Relaxed structures from a DFT study of S on C's site at the intrinsic stacking fault on (111) in C (Fd-3m)

They can include metastable forms, forms that only their symmetry keeps from distorting, and reference structures, such as a clean host or a free molecule. Many lattices were held, and may come from another functional. Learned potentials proposed many of the starting structures, and made any amorphous part.

A periodic cell with the fault and a point defect at one site (263 C and 1 S atoms), relaxed in r2SCAN:
264
Lattice="7.5537 -4.3611 0 0 8.7223 0 0 0 22.6721" pbc="T T T"
S 7.321 4.226 0.072
C 3.779 -2.174 1.515
C 6.296 -2.175 1.522
C 2.532 0.011 1.524
C 5.043 0.004 1.516
C 1.276 2.187 1.524
C 3.791 2.188 1.515
C 6.313 2.181 1.518
C 0.007 4.359 1.515
C 2.525 4.365 1.516
C 5.046 4.376 1.518
C 1.264 6.539 1.522
C 0.05 0.028 1.731
C 5.039 -2.899 2.035
C 3.786 -0.721 2.033
C 6.301 -0.723 2.033
C 2.532 1.461 2.035
C 5.047 1.459 2.033
C 1.269 3.639 2.033
C 3.787 3.641 2.033
C 0.009 5.813 2.035
C 2.525 5.818 2.033
C 1.298 -0.723 2.083
C 0.023 1.486 2.083
C 6.3 3.637 2.085
C 5.042 -2.902 3.581
C 1.283 -0.733 3.61
C 3.786 -0.723 3.581
C 6.302 -0.722 3.581
C 0.007 1.477 3.61
C 2.528 1.459 3.582
C 5.043 1.458 3.58
C 1.267 3.64 3.581
C 3.784 3.638 3.58
C 6.288 3.63 3.621
C 0.008 5.817 3.581
C 2.526 5.818 3.581
C 6.298 -3.628 4.108
C 2.533 -1.455 4.109
C 5.044 -1.449 4.095
C 1.272 0.734 4.108
C 3.785 0.731 4.095
C 6.301 0.731 4.094
C 0.007 2.921 4.109
C 2.526 2.912 4.094
C 5.036 2.908 4.11
C 1.267 5.092 4.095
C 3.784 5.091 4.094
C 0.007 7.267 4.108
C 6.299 -3.628 5.643
C 2.53 -1.453 5.645
C 5.043 -1.45 5.638
C 1.268 0.732 5.643
C 3.784 0.73 5.637
C 6.301 0.73 5.637
C 0.006 2.917 5.644
C 2.524 2.911 5.637
C 5.036 2.907 5.645
C 1.266 5.092 5.638
C 3.783 5.091 5.637
C 0.008 7.269 5.643
C 3.785 -2.179 6.154
C 6.301 -2.175 6.155
C 0.006 0.003 6.153
C 2.526 0.003 6.154
C 5.042 0.004 6.151
C 1.266 2.186 6.154
C 3.78 2.182 6.155
C 6.299 2.182 6.154
C 0.006 4.367 6.154
C 2.524 4.364 6.15
C 5.04 4.364 6.154
C 1.267 6.543 6.155
C 3.784 -2.179 7.692
C 6.3 -2.177 7.693
C 0.005 0.003 7.691
C 2.524 0.003 7.692
C 5.041 0.003 7.691
C 1.265 2.184 7.692
C 3.78 2.182 7.693
C 6.299 2.183 7.692
C 0.005 4.366 7.692
C 2.523 4.364 7.691
C 5.04 4.364 7.692
C 1.265 6.544 7.693
C 5.041 -2.905 8.206
C 1.264 -0.724 8.204
C 3.783 -0.725 8.205
C 6.3 -0.723 8.205
C 0.005 1.457 8.204
C 2.523 1.456 8.206
C 5.04 1.456 8.205
C 1.264 3.638 8.205
C 3.781 3.637 8.205
C 6.299 3.637 8.204
C 0.005 5.818 8.206
C 2.524 5.817 8.205
C 5.04 -2.906 9.742
C 1.263 -0.725 9.742
C 3.781 -0.725 9.742
C 6.299 -0.724 9.742
C 0.004 1.456 9.742
C 2.522 1.456 9.742
C 5.04 1.456 9.742
C 1.263 3.637 9.742
C 3.781 3.636 9.742
C 6.299 3.636 9.741
C 0.004 5.817 9.742
C 2.522 5.817 9.742
C 6.299 -3.632 10.259
C 2.522 -1.452 10.258
C 5.04 -1.452 10.259
C 1.263 0.729 10.259
C 3.781 0.729 10.259
C 6.298 0.729 10.259
C 0.004 2.91 10.258
C 2.521 2.909 10.259
C 5.039 2.909 10.258
C 1.263 5.09 10.259
C 3.781 5.09 10.259
C 0.004 7.271 10.259
C 6.297 -3.633 11.819
C 2.521 -1.452 11.819
C 5.038 -1.452 11.819
C 1.261 0.728 11.819
C 3.779 0.728 11.819
C 6.297 0.728 11.819
C 0.002 2.909 11.819
C 2.52 2.909 11.819
C 5.038 2.909 11.819
C 1.262 5.089 11.819
C 3.779 5.089 11.819
C 0.003 7.27 11.819
C 5.038 -2.906 12.339
C 1.261 -0.726 12.339
C 3.779 -0.726 12.339
C 6.297 -0.726 12.339
C 0.002 1.455 12.339
C 2.52 1.455 12.339
C 5.038 1.455 12.339
C 1.261 3.636 12.339
C 3.779 3.635 12.339
C 6.297 3.635 12.339
C 0.002 5.816 12.34
C 2.52 5.816 12.339
C 5.037 -2.907 13.9
C 1.26 -0.726 13.899
C 3.778 -0.726 13.899
C 6.296 -0.726 13.899
C 0.001 1.454 13.899
C 2.519 1.454 13.899
C 5.037 1.454 13.899
C 1.26 3.635 13.899
C 3.778 3.634 13.899
C 6.296 3.635 13.899
C 0.001 5.815 13.9
C 2.519 5.815 13.899
C 6.296 -3.634 14.416
C 2.518 -1.453 14.415
C 5.037 -1.453 14.416
C 1.26 0.727 14.416
C 3.778 0.727 14.416
C 6.296 0.727 14.416
C 0.001 2.907 14.415
C 2.519 2.908 14.416
C 5.037 2.908 14.416
C 1.26 5.088 14.416
C 3.778 5.088 14.416
C 0.001 7.269 14.416
C 6.295 -3.634 15.954
C 2.517 -1.453 15.951
C 5.035 -1.454 15.953
C 1.259 0.727 15.954
C 3.777 0.727 15.953
C 6.295 0.726 15.953
C 0 2.906 15.951
C 2.519 2.907 15.953
C 5.036 2.908 15.952
C 1.259 5.087 15.953
C 3.776 5.088 15.953
C 0 7.269 15.954
C 3.774 -2.179 16.463
C 6.295 -2.181 16.465
C 0 0 16.468
C 2.518 0 16.466
C 5.036 0 16.466
C 1.259 2.18 16.466
C 3.778 2.181 16.465
C 6.294 2.18 16.465
C 0 4.358 16.463
C 2.518 4.361 16.466
C 5.035 4.361 16.465
C 1.259 6.542 16.465
C 6.292 -2.181 18.003
C 0.001 0 18.008
C 2.519 0.001 18.004
C 5.035 -0.001 18.005
C 1.261 2.18 18.004
C 3.778 2.181 18.003
C 6.293 2.177 18.003
C -0.001 4.355 17.998
C 2.517 4.36 18.005
C 5.032 4.361 18.003
C 1.258 6.539 18.003
C 3.771 6.544 17.998
C 1.261 -0.727 18.519
C 3.775 -0.726 18.517
C 6.293 -0.73 18.516
C 7.552 1.441 18.506
C 0.001 1.455 18.519
C 2.522 1.456 18.514
C 5.035 1.452 18.518
C 1.259 3.631 18.517
C 3.776 3.634 18.518
C 6.293 3.633 18.517
C 2.514 5.815 18.516
C 5.025 5.819 18.507
C 7.551 1.431 20.035
C 5.015 5.824 20.035
C 1.265 -0.731 20.059
C 3.775 -0.723 20.058
C 6.291 -0.73 20.056
C 0 1.461 20.059
C 2.523 1.456 20.051
C 5.035 1.451 20.06
C 1.261 3.631 20.058
C 3.774 3.635 20.06
C 6.288 3.63 20.054
C 2.513 5.813 20.056
C 6.271 -3.606 20.535
C 0.013 7.234 20.535
C 2.519 -1.454 20.575
C 5.027 -1.448 20.57
C 1.272 0.734 20.573
C 3.778 0.728 20.576
C 6.29 0.714 20.57
C 0.001 2.908 20.575
C 2.52 2.908 20.576
C 5.032 2.905 20.572
C 1.259 5.077 20.57
C 3.764 5.09 20.57
C 6.155 -3.518 22.032
C 0.03 7.089 22.033
C 2.52 -1.452 22.118
C 5.017 -1.435 22.123
C 3.79 0.729 22.126
C 6.282 0.688 22.118
C 1.362 0.786 22.087
C 0.003 2.907 22.118
C 2.527 2.917 22.126
C 5.041 2.91 22.113
C 1.266 5.062 22.123
C 3.737 5.096 22.118
C 3.768 -2.176 22.638
C 6.275 -2.139 22.625
C 2.533 0.011 22.637
C 5.032 -0.003 22.638
C 6.293 2.134 22.625
C 1.277 2.188 22.637
C 3.785 2.185 22.639
C 0 4.35 22.638
C 2.514 4.359 22.638
C 4.995 4.382 22.625
C 1.285 6.504 22.626

A periodic cell with the fault and a point defect at one site (263 C and 1 S atoms), relaxed in r2SCAN:
264
Lattice="7.5537 -4.3611 0 0 8.7223 0 0 0 22.6721" pbc="T T T"
S 0.237 -0.136 0.072
C 3.767 -2.174 1.515
C 6.283 -2.176 1.523
C 2.512 0.013 1.518
C 5.033 0.002 1.516
C 7.551 -0.003 1.515
C 1.263 2.184 1.522
C 3.779 2.186 1.515
C 6.294 2.176 1.522
C 2.515 4.363 1.516
C 5.026 4.37 1.523
C 1.245 6.541 1.518
C 7.508 -4.335 1.731
C 5.027 -2.902 2.034
C 3.771 -0.722 2.033
C 6.289 -0.724 2.033
C 7.549 1.45 2.035
C 2.52 1.46 2.035
C 5.033 1.455 2.033
C 1.257 3.636 2.033
C 3.772 3.638 2.033
C 2.511 5.818 2.033
C 7.535 -2.877 2.083
C 1.259 -0.726 2.085
C 6.259 3.636 2.083
C 5.03 -2.903 3.582
C 7.551 -2.886 3.61
C 1.27 -0.733 3.621
C 3.774 -0.724 3.58
C 6.291 -0.723 3.581
C 2.516 1.457 3.581
C 5.032 1.455 3.581
C 7.55 1.454 3.581
C 1.256 3.638 3.581
C 3.772 3.636 3.581
C 6.275 3.627 3.61
C 2.515 5.817 3.58
C 6.286 -3.629 4.108
C 2.521 -1.455 4.11
C 5.032 -1.45 4.094
C 7.551 -1.442 4.109
C 1.26 0.732 4.108
C 3.774 0.728 4.094
C 6.291 0.729 4.095
C 2.514 2.91 4.095
C 5.025 2.905 4.109
C 7.551 2.904 4.108
C 1.257 5.09 4.094
C 3.773 5.09 4.094
C 6.29 -3.631 5.643
C 2.521 -1.455 5.644
C 5.034 -1.451 5.637
C 7.551 -1.446 5.645
C 1.258 0.731 5.643
C 3.775 0.728 5.637
C 6.292 0.729 5.638
C 2.515 2.91 5.638
C 5.028 2.906 5.644
C 7.55 2.906 5.643
C 1.257 5.09 5.637
C 3.774 5.089 5.637
C 7.551 -4.359 6.153
C 3.777 -2.18 6.155
C 6.292 -2.177 6.154
C 2.518 0.001 6.153
C 5.033 0.002 6.15
C 7.551 0.004 6.154
C 1.257 2.185 6.155
C 3.772 2.181 6.154
C 6.29 2.181 6.155
C 2.516 4.363 6.15
C 5.031 4.362 6.154
C 1.258 6.542 6.153
C 7.552 -4.36 7.691
C 3.777 -2.18 7.692
C 6.293 -2.178 7.692
C 2.517 0.001 7.692
C 5.034 0.001 7.691
C 7.552 0.003 7.692
C 1.258 2.183 7.692
C 3.774 2.181 7.692
C 6.292 2.181 7.692
C 2.516 4.363 7.691
C 5.033 4.362 7.692
C 1.258 6.542 7.692
C 5.035 -2.906 8.206
C 7.552 -2.906 8.204
C 1.258 -0.726 8.204
C 3.776 -0.726 8.204
C 6.293 -0.725 8.205
C 2.516 1.455 8.206
C 5.034 1.454 8.205
C 7.552 1.455 8.206
C 1.258 3.636 8.205
C 3.775 3.635 8.205
C 6.293 3.635 8.204
C 2.517 5.816 8.205
C 5.036 -2.907 9.742
C 1.258 -0.726 9.741
C 3.776 -0.726 9.742
C 6.294 -0.726 9.742
C -0.001 1.455 9.741
C 2.517 1.454 9.742
C 5.035 1.454 9.742
C 7.553 1.455 9.742
C 1.258 3.635 9.742
C 3.776 3.635 9.742
C 6.294 3.635 9.741
C 2.517 5.815 9.742
C 6.294 -3.634 10.259
C 2.517 -1.453 10.258
C 5.035 -1.453 10.259
C 1.258 0.727 10.259
C 3.776 0.727 10.259
C 6.294 0.727 10.259
C 0 2.908 10.258
C 2.517 2.908 10.259
C 5.035 2.908 10.258
C 1.259 5.089 10.259
C 3.776 5.088 10.259
C 0 7.269 10.258
C 6.295 -3.635 11.819
C 2.518 -1.454 11.818
C 5.036 -1.454 11.819
C 1.259 0.727 11.819
C 3.777 0.727 11.819
C 6.295 0.727 11.819
C 0 2.907 11.819
C 2.518 2.907 11.819
C 5.036 2.907 11.818
C 1.259 5.088 11.819
C 3.777 5.088 11.819
C 0 7.269 11.819
C 5.037 -2.908 12.339
C 1.259 -0.727 12.339
C 3.777 -0.727 12.339
C 6.295 -0.727 12.339
C 0.001 1.453 12.339
C 2.518 1.454 12.339
C 5.036 1.453 12.339
C 1.26 3.634 12.339
C 3.778 3.634 12.339
C 6.296 3.634 12.339
C 0.001 5.815 12.339
C 2.519 5.815 12.339
C 5.037 -2.908 13.899
C 1.261 -0.728 13.899
C 3.778 -0.728 13.899
C 6.296 -0.728 13.899
C 0.002 1.453 13.899
C 2.52 1.453 13.899
C 5.038 1.453 13.899
C 1.26 3.633 13.899
C 3.779 3.634 13.899
C 6.297 3.634 13.899
C 0.002 5.814 13.899
C 2.519 5.814 13.899
C 6.297 -3.635 14.416
C 2.52 -1.455 14.416
C 5.037 -1.455 14.416
C 1.261 0.726 14.416
C 3.779 0.726 14.416
C 6.297 0.726 14.416
C 0.002 2.906 14.415
C 2.52 2.907 14.416
C 5.038 2.907 14.415
C 1.261 5.087 14.416
C 3.779 5.087 14.416
C 0.002 7.268 14.416
C 6.297 -3.636 15.953
C 2.521 -1.455 15.952
C 5.038 -1.455 15.953
C 1.262 0.725 15.954
C 3.78 0.726 15.952
C 6.298 0.725 15.952
C 0.003 2.905 15.951
C 2.521 2.906 15.952
C 5.04 2.907 15.951
C 1.262 5.086 15.952
C 3.779 5.087 15.953
C 0.003 7.267 15.954
C 3.779 -2.181 16.465
C 6.297 -2.182 16.465
C 0.003 -0.001 16.468
C 2.522 -0.002 16.465
C 5.039 -0.002 16.466
C 1.262 2.179 16.465
C 3.783 2.181 16.463
C 6.298 2.179 16.465
C 0.003 4.356 16.463
C 2.521 4.36 16.466
C 5.039 4.36 16.465
C 1.263 6.54 16.465
C 3.779 -2.181 18.003
C 6.297 -2.182 18.004
C 0.003 -0.001 18.008
C 2.525 -0.001 18.003
C 5.041 -0.002 18.004
C 1.265 2.179 18.003
C 3.786 2.182 17.998
C 6.3 2.177 18.003
C 0.004 4.353 17.998
C 2.523 4.359 18.004
C 5.039 4.361 18.004
C 1.264 6.537 18.003
C 5.035 -2.907 18.514
C 1.264 -0.73 18.517
C 3.782 -0.728 18.518
C 6.298 -0.731 18.517
C 0.003 1.453 18.518
C 2.533 1.457 18.506
C 5.043 1.452 18.515
C 1.264 3.629 18.515
C 3.783 3.634 18.517
C 6.297 3.633 18.518
C 0.005 5.801 18.506
C 2.522 5.812 18.518
C 2.543 1.461 20.035
C 0.007 5.79 20.035
C 5.035 -2.906 20.05
C 1.27 -0.733 20.054
C 3.784 -0.728 20.06
C 6.296 -0.732 20.058
C 0.004 1.459 20.059
C 5.045 1.45 20.056
C 1.267 3.629 20.056
C 3.783 3.636 20.058
C 6.292 3.629 20.059
C 2.523 5.811 20.06
C 1.287 0.753 20.535
C 7.545 2.871 20.535
C 6.286 -3.629 20.573
C 2.526 -1.457 20.572
C 5.038 -1.455 20.576
C 3.794 0.727 20.57
C 6.299 0.714 20.57
C 0.003 2.906 20.575
C 2.531 2.911 20.57
C 5.039 2.906 20.575
C 1.268 5.074 20.57
C 3.779 5.088 20.576
C 1.403 0.84 22.032
C 7.528 2.727 22.033
C 6.195 -3.576 22.087
C 2.517 -1.453 22.113
C 5.031 -1.445 22.126
C 3.821 0.734 22.118
C 6.293 0.699 22.123
C 0.001 2.906 22.118
C 2.541 2.924 22.123
C 5.038 2.908 22.118
C 1.276 5.047 22.118
C 3.767 5.089 22.126
C 3.773 -2.178 22.638
C 6.281 -2.175 22.637
C 2.563 0.019 22.625
C 5.044 -0.003 22.638
C 6.273 2.141 22.626
C 1.283 2.22 22.625
C 3.79 2.184 22.638
C 0.004 4.349 22.638
C 2.526 4.356 22.637
C 5.024 4.371 22.637
C 1.265 6.494 22.625
